Relaxed structures from a DFT study of interstitial H near the interface of Al2O3 on Al0.25Ga0.75N(0001)

They can include metastable forms and reference structures, such as a clean host or a free molecule. Learned potentials proposed many of the starting structures, and made any amorphous part.

A periodic cell (Al142Ga112H9N150O158, charge -1), relaxed in HSE06:
571
Lattice="11.037 11.47 0 -11.92 11.47 0 -0.3357 -0.4538 23.5157" pbc="T T T"
N -8.436 12.36 0.019
N -6.352 14.654 0.046
N 5.132 14.652 0.005
N 2.523 4.003 0.126
N -0.532 4.797 0.127
N -3.642 5.494 0.074
N 0.804 10.099 0.074
N 2.085 15.47 0.094
N -0.967 16.263 0.129
N -4.078 16.965 0.075
N 0.359 21.559 0.067
N 0.351 1.684 0.211
N 4.705 6.297 0.215
N -4.562 8.599 0.186
N 6.92 8.591 0.189
N -0.116 13.147 0.16
N -3.208 13.869 0.157
N 8.276 13.871 0.16
N 4.269 17.778 0.179
N 1.732 7.087 0.292
N -1.439 7.847 0.335
N -7.536 9.334 0.254
N 3.942 9.338 0.264
N -2.374 10.923 0.33
N 9.117 10.919 0.329
N -5.393 11.638 0.325
N 6.111 11.617 0.276
N 1.291 18.545 0.291
N -1.88 19.312 0.33
Al -6.754 12.933 0.733
Al 4.747 12.914 0.689
Ga 1.715 13.643 0.682
Ga -9.744 13.653 0.731
Ga -4.578 15.191 0.693
Ga 6.888 15.187 0.71
Ga 3.877 15.944 0.74
Ga -1.013 3.007 0.764
Ga 1.216 5.262 0.815
Ga -1.917 6.002 0.818
Ga -4.948 6.766 0.78
Ga -8.916 10.625 0.763
Ga 2.57 10.654 0.79
Ga -0.528 11.344 0.81
Ga -1.45 14.473 0.756
Ga -7.607 15.941 0.775
Ga 0.793 16.708 0.833
Ga -2.347 17.467 0.818
Ga -5.383 18.235 0.787
Al 3.042 19.044 0.847
Ga -0.965 22.808 0.814
Al 3.482 7.586 0.86
Ga 0.355 8.364 0.865
Ga -2.818 9.096 0.903
Ga 8.665 9.092 0.904
Al -5.819 9.838 0.866
Al 5.665 9.839 0.863
Al -3.644 12.19 0.887
Al 7.839 12.186 0.881
Ga -0.085 19.816 0.859
N 4.792 12.806 2.583
N 1.616 13.618 2.613
N -0.976 2.971 2.715
N 4.305 4.497 2.733
N -4.954 6.811 2.735
N 6.519 6.795 2.741
N 3.392 7.575 2.745
N 5.665 9.877 2.749
N -8.934 10.674 2.724
N 2.561 10.727 2.747
N -6.759 12.868 2.677
N -9.776 13.644 2.706
N -1.433 14.443 2.707
N -4.537 15.198 2.692
N 6.916 15.188 2.703
N 3.884 16.027 2.664
N 2.949 19.046 2.734
N 1.231 5.309 2.767
N -1.878 6.015 2.771
N 0.391 8.32 2.804
N -2.762 9.091 2.819
N 8.724 9.086 2.82
N -5.826 9.895 2.752
N -0.551 11.361 2.752
N 10.949 11.369 2.756
N 7.812 12.145 2.759
N -3.69 12.153 2.765
N 0.815 16.749 2.778
N -2.309 17.479 2.771
N -0.049 19.771 2.8
Ga 2.539 3.981 3.349
Ga -7.619 9.369 3.349
Al 6.066 11.645 3.32
Al -5.427 11.655 3.34
Al -8.487 12.404 3.339
Ga -0.101 13.164 3.336
Ga 5.084 14.623 3.346
Ga -6.293 14.669 3.323
Ga 4.308 17.765 3.339
Ga 0.353 1.699 3.357
Ga -0.541 4.749 3.384
Ga -3.669 5.488 3.357
Ga 4.745 6.294 3.355
Al 1.677 7.054 3.38
Ga -1.414 7.81 3.384
Ga -4.53 8.58 3.407
Ga 6.95 8.575 3.408
Ga 3.856 9.403 3.351
Ga 0.825 10.143 3.4
Ga -2.324 10.887 3.395
Ga 9.163 10.888 3.395
Al 3.035 12.556 3.377
Ga -3.198 13.948 3.356
Ga 8.263 13.951 3.353
Ga 2.18 15.357 3.367
Ga -0.954 16.211 3.382
Ga -4.09 16.971 3.36
Al 1.242 18.494 3.377
Ga -1.852 19.271 3.386
Ga 0.365 21.58 3.4
H 3.432 14.12 4.009
N -5.404 11.649 5.243
N 6.074 11.65 5.234
N 0.312 1.721 5.316
N -2.691 2.474 5.317
N 2.54 3.976 5.303
N -0.554 4.706 5.346
N -3.665 5.549 5.316
N -6.688 6.312 5.307
N 4.792 6.31 5.314
N 1.661 7.033 5.281
N -1.449 7.838 5.337
N -7.643 9.387 5.303
N 3.837 9.376 5.308
N -10.657 10.129 5.347
N 9.17 10.838 5.35
N 2.944 12.314 5.325
N -8.519 12.367 5.258
N -0.133 13.191 5.307
N -3.144 13.945 5.318
N -6.28 14.683 5.283
N 5.245 14.695 5.33
N 2.071 15.47 5.343
N -1.005 16.178 5.347
N -4.116 17.013 5.316
N 1.217 18.512 5.28
N -1.889 19.308 5.339
N -4.495 8.562 5.361
N 6.985 8.561 5.362
N 0.815 10.118 5.352
N -2.312 10.838 5.351
Ga 2.093 2.192 5.945
Al -0.976 2.956 5.946
Ga -4.049 3.738 5.931
Ga 4.316 4.506 5.891
Ga -1.878 6.028 5.92
Al -4.954 6.801 5.907
Al 6.526 6.806 5.91
Ga -8.052 7.576 5.912
Ga 3.428 7.579 5.915
Ga 0.34 8.326 5.936
Al -2.748 9.085 5.931
Al 8.731 9.086 5.931
Ga -5.851 9.867 5.912
Ga 5.625 9.874 5.91
Al -8.931 10.63 5.924
Al 2.541 10.606 5.946
Ga -3.638 12.15 5.923
Ga 7.834 12.153 5.919
Ga -6.748 12.898 5.9
Ga 4.717 12.906 5.9
Ga 1.663 13.659 5.945
Al -1.415 14.426 5.943
Ga -4.508 15.203 5.918
Ga 3.874 15.962 5.887
Ga -2.321 17.494 5.92
Ga -0.096 19.798 5.936
Ga -0.094 -0.081 5.962
Ga 1.218 5.253 5.951
Ga -0.53 11.392 5.958
Ga 0.768 16.732 5.958
N 4.269 4.494 7.835
N -4.947 6.807 7.8
N 6.531 6.806 7.801
N -2.728 9.098 7.83
N 8.752 9.099 7.83
N -8.913 10.608 7.827
N 2.561 10.59 7.849
N 3.828 15.968 7.84
N -0.058 -0.05 7.922
N 2.058 2.227 7.926
N -0.978 2.904 7.861
N -4.03 3.704 7.89
N 1.25 5.225 7.93
N -1.86 6.013 7.866
N -8.048 7.623 7.87
N 3.432 7.618 7.873
N 0.345 8.312 7.889
N -5.895 9.877 7.863
N 5.584 9.876 7.864
N -0.501 11.418 7.923
N -3.638 12.176 7.886
N 7.842 12.176 7.885
N -6.762 12.915 7.854
N 4.719 12.914 7.864
N 1.612 13.696 7.936
N -1.423 14.375 7.86
N -4.485 15.17 7.873
N 0.801 16.703 7.944
N -2.306 17.483 7.866
N -0.095 19.788 7.889
Ga -6.722 6.296 8.412
Ga 4.757 6.297 8.415
Ga -4.519 8.617 8.436
Ga 6.959 8.62 8.435
Ga -6.294 14.705 8.438
Ga 5.188 14.706 8.433
Al 0.33 1.69 8.542
Al -2.728 2.448 8.463
Al 2.571 3.97 8.479
Ga -0.573 4.718 8.503
Ga -3.637 5.525 8.47
Ga 1.678 7.053 8.506
Ga -1.422 7.792 8.504
Al -7.623 9.377 8.466
Al 3.858 9.373 8.474
Ga -10.671 10.095 8.534
Ga 0.804 10.091 8.54
Ga -2.284 10.886 8.497
Ga 9.192 10.888 8.496
Ga -5.42 11.661 8.499
Ga 6.057 11.663 8.501
Ga -8.525 12.391 8.509
Ga 2.952 12.387 8.503
Al -0.111 13.159 8.541
Al -3.171 13.919 8.457
Al 2.128 15.441 8.474
Ga -1.016 16.189 8.505
Ga -4.081 16.994 8.466
Ga 1.236 18.525 8.509
Ga -1.863 19.264 8.503
N -2.699 2.468 10.348
N -6.708 6.28 10.336
N 4.77 6.277 10.336
N -3.144 13.941 10.342
N 2.652 3.98 10.392
N -3.667 5.539 10.421
N -4.54 8.699 10.373
N 6.94 8.698 10.373
N -7.624 9.415 10.366
N 3.857 9.411 10.372
N -2.264 10.883 10.447
N 9.217 10.883 10.446
N -6.317 14.74 10.377
N 5.163 14.741 10.377
N 2.21 15.451 10.392
N -4.11 17.007 10.417
N 0.305 1.682 10.496
N -0.603 4.699 10.478
N 1.694 7.027 10.484
N -1.417 7.759 10.454
N -10.627 10.045 10.503
N 0.849 10.042 10.508
N -5.459 11.676 10.463
N 6.022 11.675 10.467
N -8.552 12.362 10.481
N 2.926 12.359 10.482
N -0.14 13.151 10.498
N -1.048 16.169 10.479
N 1.253 18.501 10.486
N -1.857 19.23 10.453
Ga -4.074 3.715 10.913
Ga 1.233 5.199 10.889
Ga -4.515 15.186 10.915
Ga 0.792 16.669 10.886
Al -1.02 2.933 11.043
Al 4.384 4.561 10.985
Ga -4.975 6.867 10.958
Ga 6.505 6.868 10.957
Ga -7.982 7.598 10.97
Ga 3.496 7.596 10.971
Ga -2.731 9.107 10.998
Ga 8.749 9.107 10.996
Al -5.885 9.908 10.985
Al 5.596 9.908 10.988
Ga -6.796 12.983 11.025
Ga 4.682 12.984 11.021
Al -1.463 14.402 11.04
Al 3.942 16.031 10.983
Ga 2.085 2.23 11.064
Ga 0.34 8.254 11.145
Al -8.925 10.601 11.109
Al 2.554 10.601 11.11
Ga -3.638 12.158 11.052
Ga 7.841 12.157 11.056
Ga 1.645 13.7 11.059
Ga -0.101 19.725 11.144
Ga -1.941 6.011 11.171
Ga -11.979 11.286 11.18
Ga -0.501 11.287 11.182
Ga -2.382 17.48 11.17
H -3.603 12.189 12.593
H 7.884 12.183 12.597
O 1.156 4.989 12.72
O 6.605 7.349 12.723
O -4.871 7.35 12.724
O -6.144 9.908 12.727
O 5.336 9.907 12.73
O -4.585 14.837 12.749
O 6.895 14.837 12.75
O 0.711 16.458 12.719
O -7.594 7.483 12.773
O 3.882 7.479 12.774
O -2.403 8.959 12.822
O -7.181 13.491 12.846
O 4.3 13.49 12.847
O -7.184 16.229 12.753
O 4.294 16.23 12.753
O -2.845 20.43 12.82
O -1.071 2.976 12.87
O -8.885 10.788 12.908
O 2.593 10.785 12.909
O -1.514 14.445 12.868
O 1.879 2.428 12.989
O -2.471 6.113 13.009
O 0.239 7.872 13.05
O -0.24 10.727 12.991
O 1.439 13.896 12.988
O -2.916 17.584 13.007
O -0.204 19.344 13.049
O -0.679 22.197 12.989
Al -3.313 7.647 13.557
Al -6.227 14.851 13.626
Al 5.251 14.851 13.626
Al -3.756 19.119 13.555
Al -2.722 2.85 13.749
Al 0.513 3.56 13.666
Al -6.149 8.294 13.693
Al 5.328 8.293 13.692
Al -3.162 14.32 13.747
Al 0.075 15.025 13.661
Al 3.998 6.039 13.797
Al 0.838 6.369 13.785
Al -7.31 10.734 13.833
Al 4.168 10.734 13.835
Al 3.557 17.512 13.794
Al 0.395 17.839 13.783
Al -0.897 9.194 13.944
Al -1.34 20.664 13.943
Al -8.592 13.629 13.983
Al 2.888 13.628 13.983
Al -10.337 11.152 14.188
Al 1.143 11.152 14.188
O -0.364 5.355 14.598
O 2.414 6.166 14.647
O -3.226 12.749 14.62
O 8.255 12.75 14.624
O -0.809 16.83 14.598
O 1.973 17.64 14.643
Al -2.145 5.706 14.797
O -4.505 8.562 14.752
O 6.973 8.561 14.752
O -6.371 11.87 14.815
O 5.108 11.869 14.818
O -7.765 14.993 14.848
Al -2.587 17.177 14.795
O -6.368 6.781 14.912
O 5.11 6.778 14.912
O -7.226 9.307 14.867
O 4.251 9.304 14.867
O 3.716 14.991 14.851
O -2.452 3.956 15.05
O -1.882 7.602 14.989
O -8.814 12.156 14.994
O 2.665 12.155 14.995
O -2.896 15.426 15.048
O -2.326 19.074 14.988
O 0.446 0.799 15.064
O 0.75 9.648 15.123
O -1.995 10.195 15.113
O 9.485 10.196 15.112
O 0.004 12.27 15.062
O -5.224 14.38 15.083
O 6.257 14.38 15.084
O 0.31 21.119 15.123
Al -1.747 11.917 15.255
Al 9.732 11.918 15.259
O 0.845 3.351 15.399
Al -4.869 12.553 15.432
Al 6.609 12.553 15.435
O 0.402 14.822 15.395
O -3.953 5.851 15.535
O -4.396 17.321 15.535
Al -3.462 9.54 15.837
Al 8.016 9.54 15.835
Al -4.963 7.24 16.006
Al 6.515 7.24 16.005
Al -3.974 4.138 16.185
Al -4.416 15.608 16.181
Al -0.116 4.74 16.328
Al -0.558 16.211 16.324
Al 2.361 6.345 16.418
O -4.201 11.007 16.402
O 7.28 11.008 16.402
Al -7.4 12.222 16.354
Al 4.077 12.222 16.358
Al 1.921 17.817 16.415
Al 0.554 1.93 16.557
Al -7.446 9.029 16.557
Al 4.032 9.025 16.556
Al 0.112 13.399 16.555
Al -7.563 15.326 16.59
Al 3.919 15.324 16.594
O -8.961 8.1 16.725
O 2.517 8.097 16.722
O -1.162 1.286 16.778
O -1.728 5.69 16.816
Al 0.991 9.104 16.771
O -1.609 12.757 16.773
O -2.171 17.163 16.816
Al 0.549 20.576 16.771
O 0.746 6.138 16.867
Al -1.832 7.47 16.911
O 0.306 17.609 16.862
Al -2.274 18.943 16.909
O -3.489 8.173 16.978
O -5.761 12.801 17.032
O 5.718 12.799 17.035
O -3.931 19.644 16.977
O -8.097 13.731 17.14
O 3.382 13.731 17.146
O -6.165 7.947 17.221
O 5.313 7.942 17.22
O -5.986 15.881 17.234
O 5.496 15.883 17.237
O 3.272 5.11 17.287
O -0.671 8.775 17.3
O -7.523 10.661 17.297
O 3.957 10.656 17.295
O 2.834 16.584 17.284
O -1.112 20.247 17.3
O -0.646 14.881 17.547
O -0.201 3.411 17.553
O -2.98 3.702 17.666
O -3.426 15.174 17.664
Al 6.729 11.749 17.928
Al -4.75 11.751 17.925
Al -2.305 13.856 17.948
Al -1.862 2.383 17.953
O -10.409 12.795 17.997
O 1.062 12.791 17.99
O -9.915 9.804 18.359
O 1.562 9.799 18.358
Al -2.395 5.244 18.559
O -3.429 12.573 18.643
O 8.053 12.569 18.644
Al -2.84 16.715 18.557
Al -8.653 13.707 18.818
Al 2.841 13.711 18.834
O -1.753 7.113 18.858
Al -6.412 7.59 18.946
Al 5.062 7.583 18.943
O -2.197 18.591 18.859
Al -1.196 9.213 18.975
Al -1.641 20.678 18.977
O -5.576 10.706 19.086
O 5.904 10.698 19.083
Al -10.4 11.384 19.101
Al 1.08 11.384 19.093
Al -6.032 16.016 19.056
Al 5.452 16.021 19.064
O 2.103 3.593 19.216
Al 2.925 5.221 19.248
O -2.795 10.018 19.214
O 8.683 10.016 19.216
Al -7.396 10.572 19.214
Al 4.083 10.563 19.213
O -0.636 10.926 19.178
O 1.663 15.064 19.207
Al 2.484 16.693 19.238
O -1.077 22.393 19.185
Al 0.274 3.369 19.339
O 4.646 5.919 19.299
O -7.74 8.737 19.255
O 3.735 8.726 19.251
Al -0.168 14.84 19.332
O 4.207 17.397 19.297
O 1.682 6.563 19.359
O 1.24 18.037 19.35
O -0.923 2.064 19.482
O -0.833 4.846 19.491
Al 1.939 8.367 19.53
O -8.525 11.996 19.469
O 2.955 11.989 19.459
O -1.367 13.536 19.477
O -7.138 14.667 19.535
O 4.348 14.671 19.531
O -1.277 16.32 19.478
Al 1.5 19.838 19.526
O -3.943 5.122 19.575
Al -2.075 11.865 19.565
Al 9.403 11.862 19.57
O -4.393 16.586 19.577
Al -0.188 6.574 19.696
Al -4.369 9.606 19.727
Al 7.108 9.598 19.726
Al -0.63 18.043 19.692
O -4.984 8.017 19.805
O 6.484 8.012 19.811
O 0.114 8.426 19.957
O -0.325 19.897 19.955
O -10.339 11.122 21.019
O 1.139 11.118 21.006
O 0.541 3.534 21.221
O 3.042 5.038 21.178
O -7.502 10.533 21.189
O 3.976 10.522 21.177
O -5.213 13.484 21.226
O 6.276 13.484 21.204
O 0.097 15.009 21.207
O 2.601 16.514 21.158
O -9.433 8.59 21.343
O 2.043 8.586 21.348
O -2.641 11.998 21.288
O 8.842 11.996 21.294
O -8.524 13.673 21.429
O 2.951 13.672 21.396
Al -6.703 14.332 21.428
Al 4.785 14.328 21.431
O -6.135 16.156 21.428
O 5.349 16.161 21.406
O -2.545 3.769 21.482
Al -3.892 5.046 21.524
O -0.675 6.285 21.459
O -4.249 9.677 21.495
O 7.235 9.668 21.495
Al 2.734 11.842 21.54
O -2.988 15.238 21.482
Al -4.335 16.513 21.522
O -1.117 17.752 21.454
O -3.466 6.846 21.611
O -6.661 7.571 21.584
O 4.811 7.561 21.604
O -1.46 9.198 21.629
Al 0.475 9.523 21.641
Al -8.745 11.846 21.553
O -3.91 18.31 21.608
O -1.901 20.662 21.624
Al 0.03 20.986 21.633
Al -0.892 4.465 21.73
Al 1.793 15.03 21.736
Al -1.33 15.933 21.736
Al 2.233 3.558 21.758
Al -4.86 7.996 21.76
Al 6.616 7.989 21.762
Al -3.598 13.51 21.78
Al 7.881 13.512 21.782
Al 4.022 17.293 21.836
Al 4.459 5.816 21.864
Al -7.814 8.926 21.906
Al 3.659 8.927 21.917
Al -1.856 7.46 22.025
Al -2.738 10.396 22.029
Al 8.744 10.391 22.028
Al -2.299 18.925 22.021
H 0.007 1.21 22.708
H -0.496 12.661 22.659
H 1.366 6.658 22.789
H 5.832 11.114 22.771
H -5.699 11.163 22.817
H 0.922 18.102 22.788
N 2.712 11.904 23.501
